Relaxed structures: GaAs0.25Sb0.75/In0.1875Al0.25Ga0.5625As0.5Sb0.5 on InP(001)

Each layer is strained to the substrate's lattice, and an alloy is one quasirandom cell.

Bulk In0.1875Al0.25Ga0.5625As0.5Sb0.5, strained in its (001) plane (4 Al, 8 As, 9 Ga, 3 In and 8 Sb atoms), relaxed in r2SCAN+rVV10:
32
Lattice="8.3226 0 0 0 8.3226 0 0 0 12.0727" pbc="T T T"
Ga 4.084 8.295 0.64
Al 4.155 4.195 0.728
Ga 0.101 8.193 0.721
In 8.304 4.27 0.835
As 2.132 8.182 2.11
As 2.205 4.287 2.207
Sb 6.21 8.293 2.193
As 6.093 4.203 2.272
In 2.117 2.045 3.554
Al 6.187 2.185 3.66
Ga 2.208 6.26 3.672
Al 6.092 6.152 3.77
Sb 8.266 2.042 5.23
Sb 0.029 6.277 5.153
As 4.119 6.206 5.251
Sb 4.197 2.108 5.354
Ga 4.164 8.185 6.696
Ga 4.074 4.287 6.837
Ga 8.314 8.298 6.798
In 0.118 4.181 6.942
Sb 2.125 8.3 8.315
Sb 6.194 8.281 8.329
As 2.223 4.207 8.458
Sb 6.135 4.205 8.453
Ga 2.226 2.155 9.817
Al 6.08 2.045 9.934
Ga 2.129 6.193 9.91
Ga 6.223 6.283 10.001
Sb 0.038 2.018 11.289
As 0.029 6.29 11.266
As 4.115 2.098 11.409
As 4.154 6.232 11.363

A superlattice of the two layers (7 Al, 18 As, 36 Ga, 5 In and 30 Sb atoms), relaxed in r2SCAN:
96
Lattice="8.3226 0 0 0 8.3226 0 0 0 36.3886" pbc="T T T"
Ga 0.018 4.2 0.728
Ga 4.144 4.254 0.701
Ga 4.081 8.244 0.801
Ga 0.083 8.29 0.796
Sb 2.078 4.176 2.287
Sb 6.247 4.187 2.269
As 2.07 8.318 2.264
Sb 6.255 8.29 2.293
Ga 2.072 6.348 3.749
Ga 2.016 1.99 3.758
Ga 6.328 2.08 3.828
Ga 6.246 6.234 3.862
As 0.023 2.06 5.257
Sb 4.155 2.062 5.289
Sb 0.026 6.256 5.367
Sb 4.133 6.26 5.365
Ga 0.001 0.132 6.801
Ga 0.018 4.025 6.772
Ga 4.162 0.036 6.902
Ga 4.143 4.126 6.873
Sb 2.058 0.061 8.416
Sb 6.266 0.064 8.412
Sb 2.054 4.094 8.41
Sb 6.264 4.1 8.404
Ga 2.057 6.236 9.876
Ga 6.26 6.254 9.89
Ga 2.074 2.081 10.071
Ga 6.241 2.068 10.088
As 4.142 2.069 11.443
Sb 4.147 6.25 11.447
As 0.011 2.059 11.455
Sb 0.008 6.257 11.462
Ga 4.062 0.123 12.947
Ga 4.164 4.037 12.895
Ga 8.313 4.052 12.87
Ga 0.078 0.104 12.957
As 2.071 0.084 14.424
Sb 6.23 0.079 14.433
Sb 2.058 4.11 14.429
Sb 6.259 4.072 14.468
Ga 2.091 6.351 15.794
Ga 6.212 6.255 15.88
Ga 1.994 2.005 16.003
Ga 6.336 2.048 16.143
Sb 4.133 6.225 17.435
Sb 0.009 6.326 17.361
As 0.047 1.979 17.534
Sb 4.121 2.085 17.557
Ga 0.063 0.013 19.012
In 0.007 4.136 19.049
Ga 4.096 8.277 19.022
Al 4.14 4.195 19.13
As 2.097 8.205 20.422
As 2.162 4.273 20.545
Sb 6.221 8.313 20.55
As 6.147 4.19 20.575
In 2.119 2.037 21.905
Al 6.185 2.199 22.005
Ga 2.156 6.271 21.981
Al 6.129 6.143 22.08
As 4.116 6.203 23.525
Sb 0.024 6.274 23.511
Sb 8.263 2.042 23.571
Sb 4.2 2.109 23.692
Ga 4.166 8.168 25.006
Ga 4.076 4.301 25.145
Ga 8.311 8.303 25.138
In 0.124 4.173 25.285
Sb 2.133 8.295 26.639
Sb 6.186 8.278 26.654
As 2.239 4.21 26.778
Sb 6.129 4.204 26.772
Ga 2.242 2.157 28.134
Ga 2.137 6.188 28.235
Al 6.077 2.045 28.253
Ga 6.222 6.279 28.318
Sb 0.044 2.023 29.598
As 0.031 6.276 29.572
As 4.122 2.099 29.736
As 4.16 6.23 29.688
Ga 4.082 8.294 31.034
Al 4.17 4.195 31.126
Ga 0.117 8.183 31.08
In 8.293 4.27 31.233
As 2.123 8.18 32.497
Sb 6.234 8.291 32.543
As 2.212 4.299 32.583
As 6.091 4.211 32.698
In 2.093 2.058 33.915
Al 6.215 2.15 34.032
Ga 2.219 6.255 34.066
Al 6.085 6.201 34.164
Sb 0.033 6.258 35.538
Sb 8.275 2.076 35.638
Sb 4.196 2.054 35.675
As 4.122 6.276 35.662
